Relaxed structures: amorphous Hf52Al40Ta8 oxide

A learned potential made each cell by melting and quenching, and DFT then relaxed it at 0 K.

A cell of the glass, with its volume free (Al15Hf18O66Ta3), relaxed in r2SCAN+rVV10:
102
Lattice="10.5254 0 0 0 10.5254 0 0 0 10.5254" pbc="T T T"
O 8.204 1.908 0.041
O 0.082 0.547 0.132
O 5.454 3.292 0.445
Al 8.06 8.609 0.406
Hf 5.235 9.744 0.597
Hf 2.177 7.335 0.72
Al 1.466 1.5 0.933
Hf 7.423 3.608 0.857
Hf 4.452 5.012 0.867
O 8.613 7.016 0.911
O 2.928 9.139 0.979
O 7.284 10.135 1.03
O 4.528 0.994 1.352
O 2.613 2.918 1.434
Hf 0.78 4.151 1.532
O 9.174 4.665 1.47
O 6.437 5.371 1.461
Hf 8.899 0.769 1.583
O 9.656 9.3 1.608
O 2.484 5.544 1.751
O 0.062 2.173 2.138
O 4.99 8.815 2.325
O 2.027 0.629 2.425
O 7.787 2.371 2.503
Hf 7.853 6.183 2.721
O 4.49 4.261 2.835
O 1.693 7.684 2.764
Hf 3.778 2.161 3.042
Hf 2.938 9.373 2.961
O 7.613 8.179 3.112
O 0.642 4.809 3.397
Hf 9.675 8.764 3.51
Al 1.838 6.099 3.642
O 8.936 0.291 3.653
O 9.618 6.793 3.702
Al 5.904 8.231 3.726
Hf 0.748 1.417 3.994
O 6.005 6.384 3.972
O 8.09 4.586 4.056
O 3.856 0.337 4.194
O 2.253 2.593 4.209
Al 8.223 2.81 4.161
O 0.91 9.723 4.246
O 4.114 8.268 4.443
O 5.086 2.866 4.608
O 3.345 5.926 4.575
Ta 4.923 4.893 4.655
O 9.903 2.923 4.838
O 6.302 9.604 4.848
Hf 9.832 5.243 5.103
Al 7.79 10.518 5.088
O 7.428 1.715 5.373
O 1.131 6.236 5.401
O 9.035 9.32 5.688
Ta 4.346 9.658 5.693
O 0.479 1.111 5.989
O 6.229 4.595 6.23
O 8.578 6.459 6.232
O 3.708 4.415 6.398
Al 2.556 5.834 6.424
O 2.651 9.371 6.418
Hf 0.737 9.708 6.416
Hf 5.719 2.539 6.503
Al 10.324 2.624 6.735
O 4.978 0.658 6.815
O 9.454 4.206 6.903
O 5.199 8.613 7.128
O 0.03 8.062 7.333
Hf 8.479 8.159 7.432
O 7.315 10.071 7.646
Hf 7.745 5.045 7.712
O 3.777 6.491 7.676
O 7.225 2.831 7.848
O 1.24 2.92 7.817
O 1.452 5.581 7.918
O 6.877 6.988 7.933
O 9.632 1.673 8.119
Al 5.528 10.094 8.141
O 4.632 2.865 8.184
Al 4.206 4.627 8.167
O 0.829 10.386 8.319
Al 0.435 6.848 8.548
Hf 7.859 1.22 8.747
O 9.248 6.491 8.77
Ta 5.166 7.337 8.799
Al 0.78 1.565 8.982
Al 1.419 4.193 9.085
O 5.499 5.357 9.17
O 4.421 9.181 9.287
O 8.946 9.166 9.428
O 5.753 0.774 9.465
O 3.16 4.218 9.656
O 8.113 4.52 9.688
Al 0.122 9.57 9.707
O 0.957 8.021 9.808
O 2.394 1.232 9.896
Hf 4.167 2.093 10.003
O 6.428 8.151 10.242
O 0.648 3.003 10.258
O 0.584 5.534 10.374
Al 9.227 5.716 10.424
O 3.975 6.834 10.524

A cell of the glass, with its volume free (Al14Hf19O64Ta2), relaxed in r2SCAN+rVV10:
99
Lattice="10.5361 0 0 0 10.5361 0 0 0 10.5361" pbc="T T T"
O 6.46 2.189 0.052
O 9.921 2.813 0.108
Al 0.427 1.253 0.193
Al 5.162 7.992 0.175
Al 1.945 8.801 0.27
O 3.875 3.967 0.433
O 9.702 5.937 0.392
Al 4.54 0.075 0.474
O 4.427 6.372 0.475
O 3.644 9.086 0.516
O 1.726 2.309 0.861
Hf 8.016 3.065 0.951
O 7.147 4.862 1.063
Hf 0.696 4.095 1.25
O 10.12 0.609 1.61
O 0.775 8.563 1.69
Al 10.255 7.048 1.812
O 7.912 9.515 1.802
O 4.535 0.891 1.978
O 5.805 7.657 1.97
Hf 3.418 2.512 2.103
Hf 5.296 5.526 2.108
O 9.599 3.696 2.348
O 0.895 5.884 2.351
Al 8.707 0.313 2.636
Al 0.635 10.059 2.592
O 7.699 1.78 2.652
O 5.395 3.556 2.709
Al 7.322 8.107 2.731
O 2.07 0.44 2.788
O 1.992 3.81 2.827
O 8.758 6.978 2.818
O 3.853 6.032 3.578
Al 6.66 2.838 3.707
O 9.809 9.9 3.695
O 6.438 6.024 3.76
O 3.613 2.249 4.139
Al 9.656 3.485 4.099
Hf 1.888 5.398 4.147
Al 8.145 5.807 4.142
O 7.939 3.987 4.29
O 4.26 9.122 4.294
Hf 3.22 0.228 4.382
O 6.92 8.433 4.412
O 10.171 1.969 4.671
Hf 5.066 7.387 4.674
O 1.489 7.171 4.835
O 10.375 4.909 4.851
O 6.021 2.023 5.104
O 1.56 9.866 5.168
Hf 10.191 0.229 5.513
O 8.155 10.423 5.556
O 8.619 6.567 5.667
O 2.423 4.16 5.831
Hf 4.182 2.938 5.982
O 5.009 4.819 6.236
O 3.333 1.105 6.317
Hf 7.854 8.47 6.253
O 3.792 7.475 6.448
Hf 1.734 8.231 6.432
Al 9.84 5.601 6.547
O 9.981 8.792 6.513
Hf 6.792 0.986 6.628
O 6.219 7.18 6.586
O 5.874 9.78 6.845
O 0.648 0.445 7.32
O 8.558 1.717 7.281
O 0.904 6.109 7.271
O 10.159 3.966 7.36
Al 4.587 8.822 7.515
O 5.711 2.343 7.646
Ta 5.024 6.037 7.659
O 3.061 9.588 7.707
Hf 1.734 4.185 7.772
O 3.339 2.948 8.007
Hf 2.524 0.938 8.207
O 9.033 6.2 8.238
O 8.092 9.384 8.198
O 1.094 8.282 8.407
O 3.321 5.494 8.455
Hf 10.179 9.652 8.463
Ta 9.536 2.595 8.586
O 0.99 2.385 8.732
O 4.923 7.728 8.841
O 6.001 5.032 8.942
O 8.209 3.736 9.35
Hf 0.298 6.654 9.27
Hf 5.045 2.937 9.459
O 9.418 0.709 9.598
O 3.98 1.163 9.717
O 1.349 4.81 9.84
Hf 7.837 5.74 9.808
O 1.346 10.368 9.984
O 9.707 8.367 10.068
Al 3.046 5.611 10.243
Hf 7.845 9.34 10.234
O 7.07 7.505 10.289
O 5.923 9.748 10.387
O 1.946 7.07 10.452

A cell of the glass, with its volume free (Al15Hf18O66Ta3), relaxed in r2SCAN+rVV10:
102
Lattice="10.4199 0 0 0 10.4199 0 0 0 10.4199" pbc="T T T"
Hf 2.832 1.847 0.144
Al 2.518 5.333 0.145
O 0.339 8.682 0.112
O 6.319 6.315 0.218
Hf 7.389 10.341 0.336
O 0.911 1.259 0.413
O 7.936 8.158 0.671
O 2.842 8.974 0.829
O 5.689 9.263 0.894
Al 8.599 4.19 1.179
O 3.917 4.596 1.242
O 6.592 3.743 1.448
O 2.337 6.514 1.441
Al 1.342 8 1.411
O 9.252 10.299 1.43
O 4.42 1.261 1.466
O 8.998 2.463 1.452
Al 6.316 7.657 1.456
Al 0.39 2.532 1.639
O 0.127 4.316 1.663
O 10.22 6.98 1.818
Al 5.894 2.129 1.997
O 2.198 2.606 1.978
Hf 4.198 9.643 2.182
O 7.049 0.824 2.253
O 4.709 7.489 2.415
Hf 9.15 8.535 2.527
O 8.282 5.187 2.686
Al 8.79 1.247 2.796
Hf 3.524 5.659 2.861
O 0.929 8.794 3.006
O 7.163 8.032 3.118
Hf 10.219 5.594 3.189
O 0.187 1.802 3.37
O 2.984 0.159 3.482
O 5.588 2.72 3.681
Hf 2.263 1.958 3.866
Hf 6.895 4.362 3.948
O 5.306 5.632 3.857
O 8.791 10.135 3.879
O 8.256 2.736 4.011
O 1.744 6.094 3.974
O 5.362 9.662 3.993
O 2.935 3.972 4.184
O 9.681 7.294 4.396
Al 7.139 9.862 4.397
Hf 5.461 7.573 4.518
O 3.427 8.153 4.581
Hf 1.307 8.116 4.899
O 0.006 4.554 5.036
Al 3.709 9.954 5.165
O 6.941 0.89 5.352
O 3.815 1.426 5.418
O 7.705 5.657 5.435
Hf 9.615 2.713 5.45
O 1.306 2.432 5.641
Ta 5.57 2.063 5.661
Ta 1.886 4.711 5.662
O 7.18 8.513 5.705
O 1.962 9.932 5.772
O 6.058 3.902 5.881
Hf 8.731 7.22 6.339
O 1.986 6.528 6.352
O 5.064 6.91 6.394
O 0.033 8.341 6.534
O 4.755 9.588 6.573
O 9.604 1.325 6.925
O 8.462 3.566 6.889
O 3.439 4.448 6.879
Hf 1.138 0.778 7.122
Al 7.114 4.818 7.056
O 5.965 1.85 7.528
O 1.127 4.147 7.5
Hf 6.093 8.602 7.581
O 9.804 6.013 7.68
Hf 3.595 6.613 7.659
O 7.145 6.501 7.848
O 2.271 1.876 8.272
Al 2.824 3.561 8.331
Hf 8.068 2.155 8.43
O 2.425 8.144 8.424
O 8.693 8.135 8.533
Hf 0.36 7.974 8.584
O 0.644 10.044 8.604
O 6.769 4.056 8.697
Ta 10.403 4.743 8.949
O 4.77 7.882 8.914
O 6.403 10.076 8.852
Al 5.282 1.178 9.008
O 3.784 5.381 9.256
O 8.808 0.545 9.438
O 4.282 2.854 9.408
O 9.528 3.12 9.367
O 3.831 0.267 9.496
O 1.132 6.174 9.611
Al 7.861 6.865 9.647
Al 3.513 8.972 9.568
O 1.851 3.783 9.934
O 6.578 1.756 10.14
Hf 5.546 4.459 10.213
O 8.826 5.411 10.185
Al 10.298 10.402 10.235

A cell of the glass, with its volume free (Al13Hf18O63Ta3), relaxed in r2SCAN+rVV10:
97
Lattice="10.5192 0 0 0 10.5192 0 0 0 10.5192" pbc="T T T"
Hf 4.946 1.822 0.065
O 0.405 4.293 0.136
O 6.572 3.004 0.549
O 8.399 7.005 0.519
O 1.96 6.392 0.707
O 6.023 8.664 0.75
O 5.543 5.289 0.769
Al 9.963 1.222 0.872
O 1.403 8.998 0.922
O 1.239 1.178 0.99
Al 9.273 4.283 1.029
O 3.84 0.265 1.13
Al 1.216 5.031 1.497
Hf 7.925 8.655 1.654
O 9.417 2.611 1.773
O 3.803 7.723 1.784
O 9.414 10.319 1.808
O 4.449 2.712 1.883
Al 2.014 7.731 1.971
Ta 6.04 3.956 2.149
O 10.153 5.358 2.239
O 2.158 3.845 2.335
O 7.861 4.437 2.389
Hf 2.661 1.744 2.469
Hf 4.75 9.402 2.454
O 6.66 10.094 2.716
O 6.669 7.284 2.972
O 6.772 2.437 3.337
Al 8.568 2.789 3.319
O 1.769 6.316 3.252
O 4.987 5.085 3.453
O 9.1 8.449 3.51
O 1.646 8.784 3.508
Hf 0.008 9.999 3.482
O 3.734 0.401 3.592
O 0.979 1.279 3.762
Al 6.973 0.759 3.958
Hf 2.993 4.729 3.975
O 8.707 1.122 4.243
Hf 10.213 5.47 4.243
O 2.988 2.743 4.353
Ta 5.593 6.87 4.397
O 4.792 8.602 4.382
O 9.657 3.549 4.455
Al 1.952 7.575 4.843
O 1.301 4.574 5.114
O 3.459 6.462 5.122
O 5.859 0.663 5.275
O 0.245 7.167 5.262
Hf 0.886 2.601 5.36
O 8.578 5.905 5.428
Hf 3.962 1.298 5.54
Hf 8.864 8.048 5.536
O 10.331 9.946 5.604
O 6.835 7.649 5.68
O 7.824 9.801 5.68
O 5.752 5.521 6.012
Al 8.898 0.65 6.064
O 2.087 8.482 6.38
Hf 5.916 9.426 6.415
O 4.612 2.853 6.534
O 10.006 1.934 6.588
O 2.214 1.838 6.694
Al 7.406 5.456 6.688
O 4.097 10.373 6.954
O 4.605 7.997 7.096
Al 0.617 9.19 7.064
Hf 4.104 6.103 7.196
O 2.644 4.718 7.397
O 9.544 8.513 7.51
O 8.035 1.058 7.61
O 7.535 3.936 7.594
Al 3.21 8.963 7.757
Hf 3.362 2.958 8.04
O 0.199 3.995 7.975
O 7.756 6.434 8.168
Hf 9.135 2.865 8.292
O 6.695 9.301 8.298
O 1.572 9.777 8.424
O 2.838 6.928 8.706
O 5.251 5.911 8.854
O 5.198 3.096 9.02
Al 7.897 0.176 9.124
Hf 1.303 5.273 9.053
O 0.021 6.811 9.219
Ta 8.861 7.517 9.246
O 3.185 1.567 9.539
Hf 6.557 4.473 9.5
O 3.927 9.217 9.46
Al 5.649 9.38 9.726
O 9.242 1.358 9.783
O 3.063 4.532 9.927
O 6.323 0.505 10.026
O 8.501 4.173 9.951
O 8.546 9.297 10.073
Hf 2.26 10.294 10.268
Hf 3.894 6.31 10.436
